Relaxed structures: Ru3B

Films of Ru3B with (110) faces were cut to different thicknesses. Each has the bulk's composition, and bare surfaces. The in-plane lattice was held at the bulk's, and all atoms relaxed.

Ru3B (Cmcm), relaxed in r2SCAN:
{"group": "Cmcm", "cell": {"a": 2.798, "b": 9.012, "c": 7.386}, "sites": [["B", "4c", 0, 0.2355, 0.25], ["Ru", "4c", 0, 0.0818, 0.75], ["Ru", "8f", 0, 0.3677, 0.5671]]}

Ru3B (Cmcm), relaxed in PBEsol:
{"group": "Cmcm", "cell": {"a": 2.783, "b": 8.995, "c": 7.346}, "sites": [["B", "4c", 0, 0.2364, 0.25], ["Ru", "4c", 0, 0.0808, 0.75], ["Ru", "8f", 0, 0.3678, 0.5666]]}

The (110) surface of Ru3B (Cmcm), 5.3 Å film, relaxed in r2SCAN:
16
Lattice="7.3862 0 0 0 4.718 0 0 0 17.6145" pbc="T T F"
Ru 4.118 3.963 6.672
Ru 6.962 3.963 6.672
B 1.847 3.126 6.872
Ru 5.54 1.435 7.203
Ru 1.847 0.15 7.929
B 5.54 3.464 7.99
Ru 0.525 2.345 8.423
Ru 3.168 2.345 8.423
Ru 4.218 0.128 9.191
Ru 6.861 0.128 9.191
B 1.847 3.727 9.624
Ru 5.54 2.324 9.685
Ru 1.847 1.039 10.412
B 5.54 4.065 10.743
Ru 0.424 3.228 10.943
Ru 3.269 3.228 10.943

The (110) surface of Ru3B (Cmcm), 5.3 Å film, relaxed in PBEsol:
16
Lattice="7.3463 0 0 0 4.7076 0 0 0 17.6145" pbc="T T F"
Ru 4.092 3.955 6.678
Ru 6.928 3.955 6.678
B 1.837 3.111 6.879
Ru 5.51 1.423 7.222
Ru 1.837 0.162 7.918
B 5.51 3.446 8
Ru 0.515 2.342 8.433
Ru 3.158 2.342 8.433
Ru 4.188 0.126 9.181
Ru 6.831 0.126 9.181
B 1.837 3.73 9.614
Ru 5.51 2.306 9.697
Ru 1.837 1.044 10.392
B 5.51 4.064 10.736
Ru 0.418 3.22 10.936
Ru 3.255 3.22 10.936

The (110) surface of Ru3B (Cmcm), 8.0 Å film, relaxed in r2SCAN:
24
Lattice="7.3862 0 0 0 4.718 0 0 0 20.2732" pbc="T T F"
Ru 4.141 3.984 6.64
Ru 6.938 3.984 6.64
B 1.847 3.164 6.826
Ru 5.54 1.466 7.308
Ru 1.847 0.178 7.891
B 5.54 3.501 8.019
Ru 0.528 2.374 8.373
Ru 3.165 2.374 8.373
Ru 4.188 0.139 9.141
Ru 6.891 0.139 9.141
B 1.847 3.672 9.539
Ru 5.54 2.341 9.818
Ru 1.847 0.956 10.455
B 5.54 4.344 10.735
Ru 0.495 3.159 11.132
Ru 3.198 3.159 11.132
Ru 4.222 0.924 11.9
Ru 6.858 0.924 11.9
B 1.847 4.514 12.254
Ru 5.54 3.12 12.382
Ru 1.847 1.831 12.965
B 5.54 0.134 13.447
Ru 0.448 4.031 13.633
Ru 3.245 4.031 13.633

The (110) surface of Ru3B (Cmcm), 8.0 Å film, relaxed in PBEsol:
24
Lattice="7.3463 0 0 0 4.7076 0 0 0 20.2732" pbc="T T F"
Ru 4.119 3.975 6.661
Ru 6.9 3.975 6.661
B 1.837 3.142 6.846
Ru 5.51 1.471 7.317
Ru 1.837 0.191 7.887
B 5.51 3.491 8.045
Ru 0.517 2.37 8.393
Ru 3.156 2.37 8.393
Ru 4.16 0.137 9.15
Ru 6.859 0.137 9.15
B 1.837 3.678 9.536
Ru 5.51 2.325 9.834
Ru 1.837 0.965 10.439
B 5.51 4.32 10.737
Ru 0.487 3.154 11.123
Ru 3.186 3.154 11.123
Ru 4.19 0.921 11.88
Ru 6.829 0.921 11.88
B 1.837 4.507 12.228
Ru 5.51 3.1 12.386
Ru 1.837 1.82 12.956
B 5.51 0.148 13.427
Ru 0.446 4.023 13.613
Ru 3.227 4.023 13.613

The (110) surface of Ru3B (Cmcm), 10.6 Å film, relaxed in r2SCAN:
32
Lattice="7.3862 0 0 0 4.718 0 0 0 22.9319" pbc="T T F"
Ru 4.161 3.988 6.628
Ru 6.919 3.988 6.628
B 1.847 3.157 6.819
Ru 5.54 1.452 7.301
Ru 1.847 0.171 7.872
B 5.54 3.478 8.014
Ru 0.522 2.374 8.358
Ru 3.171 2.374 8.358
Ru 4.192 0.133 9.136
Ru 6.887 0.133 9.136
B 1.847 3.666 9.515
Ru 5.54 2.337 9.86
Ru 1.847 0.952 10.423
B 5.54 4.351 10.743
Ru 0.493 3.193 11.105
Ru 3.2 3.193 11.105
Ru 4.186 0.929 11.827
Ru 6.893 0.929 11.827
B 1.847 4.489 12.189
Ru 5.54 3.17 12.509
Ru 1.847 1.785 13.072
B 5.54 0.456 13.416
Ru 0.499 3.989 13.796
Ru 3.194 3.989 13.796
Ru 4.215 1.748 14.574
Ru 6.864 1.748 14.574
B 1.847 0.644 14.917
Ru 5.54 3.951 15.06
Ru 1.847 2.67 15.63
B 5.54 0.965 16.113
Ru 0.468 0.134 16.304
Ru 3.226 0.134 16.304

The (110) surface of Ru3B (Cmcm), 10.6 Å film, relaxed in PBEsol:
32
Lattice="7.3463 0 0 0 4.7076 0 0 0 22.9319" pbc="T T F"
Ru 4.135 3.983 6.653
Ru 6.885 3.983 6.653
B 1.837 3.142 6.843
Ru 5.51 1.457 7.317
Ru 1.837 0.187 7.877
B 5.51 3.472 8.042
Ru 0.512 2.373 8.386
Ru 3.161 2.373 8.386
Ru 4.165 0.135 9.149
Ru 6.855 0.135 9.149
B 1.837 3.676 9.522
Ru 5.51 2.329 9.877
Ru 1.837 0.962 10.418
B 5.51 4.333 10.75
Ru 0.487 3.187 11.107
Ru 3.186 3.187 11.107
Ru 4.16 0.925 11.825
Ru 6.86 0.925 11.825
B 1.837 4.488 12.182
Ru 5.51 3.15 12.514
Ru 1.837 1.784 13.055
B 5.51 0.437 13.41
Ru 0.491 3.978 13.783
Ru 3.182 3.978 13.783
Ru 4.185 1.74 14.546
Ru 6.834 1.74 14.546
B 1.837 0.641 14.89
Ru 5.51 3.926 15.055
Ru 1.837 2.656 15.615
B 5.51 0.971 16.089
Ru 0.462 0.13 16.279
Ru 3.211 0.13 16.279

The (110) surface of Ru3B (Cmcm), 13.3 Å film, relaxed in r2SCAN:
40
Lattice="7.3862 0 0 0 4.718 0 0 0 25.5905" pbc="T T F"
Ru 4.146 3.99 6.619
Ru 6.933 3.99 6.619
B 1.847 3.141 6.819
Ru 5.54 1.451 7.31
Ru 1.847 0.166 7.869
B 5.54 3.48 7.991
Ru 0.52 2.366 8.359
Ru 3.173 2.366 8.359
Ru 4.195 0.127 9.126
Ru 6.884 0.127 9.126
B 1.847 3.652 9.516
Ru 5.54 2.33 9.837
Ru 1.847 0.951 10.403
B 5.54 4.319 10.74
Ru 0.489 3.188 11.106
Ru 3.205 3.188 11.106
Ru 4.192 0.916 11.818
Ru 6.887 0.916 11.818
B 1.847 4.481 12.165
Ru 5.54 3.17 12.567
Ru 1.847 1.777 13.024
B 5.54 0.466 13.426
Ru 0.499 4.03 13.773
Ru 3.194 4.03 13.773
Ru 4.182 1.758 14.485
Ru 6.898 1.758 14.485
B 1.847 0.627 14.851
Ru 5.54 3.995 15.187
Ru 1.847 2.616 15.753
B 5.54 1.294 16.075
Ru 0.502 0.102 16.465
Ru 3.191 0.102 16.465
Ru 4.213 2.581 17.232
Ru 6.866 2.581 17.232
B 1.847 1.467 17.599
Ru 5.54 0.063 17.721
Ru 1.847 3.495 18.281
B 5.54 1.805 18.771
Ru 0.453 0.957 18.972
Ru 3.24 0.957 18.972

The (110) surface of Ru3B (Cmcm), 13.3 Å film, relaxed in PBEsol:
40
Lattice="7.3463 0 0 0 4.7076 0 0 0 25.5905" pbc="T T F"
Ru 4.124 3.985 6.652
Ru 6.896 3.985 6.652
B 1.837 3.13 6.851
Ru 5.51 1.459 7.328
Ru 1.837 0.185 7.879
B 5.51 3.475 8.032
Ru 0.51 2.368 8.394
Ru 3.163 2.368 8.394
Ru 4.167 0.131 9.146
Ru 6.852 0.131 9.146
B 1.837 3.667 9.528
Ru 5.51 2.324 9.864
Ru 1.837 0.965 10.406
B 5.51 4.308 10.753
Ru 0.482 3.185 11.114
Ru 3.191 3.185 11.114
Ru 4.166 0.917 11.821
Ru 6.854 0.917 11.821
B 1.837 4.483 12.165
Ru 5.51 3.155 12.571
Ru 1.837 1.78 13.019
B 5.51 0.452 13.425
Ru 0.492 4.018 13.769
Ru 3.181 4.018 13.769
Ru 4.156 1.75 14.476
Ru 6.864 1.75 14.476
B 1.837 0.627 14.837
Ru 5.51 3.971 15.184
Ru 1.837 2.611 15.727
B 5.51 1.269 16.062
Ru 0.494 0.097 16.444
Ru 3.179 0.097 16.444
Ru 4.183 2.567 17.197
Ru 6.836 2.567 17.197
B 1.837 1.46 17.559
Ru 5.51 0.043 17.711
Ru 1.837 3.477 18.262
B 5.51 1.806 18.74
Ru 0.451 0.95 18.938
Ru 3.223 0.95 18.938
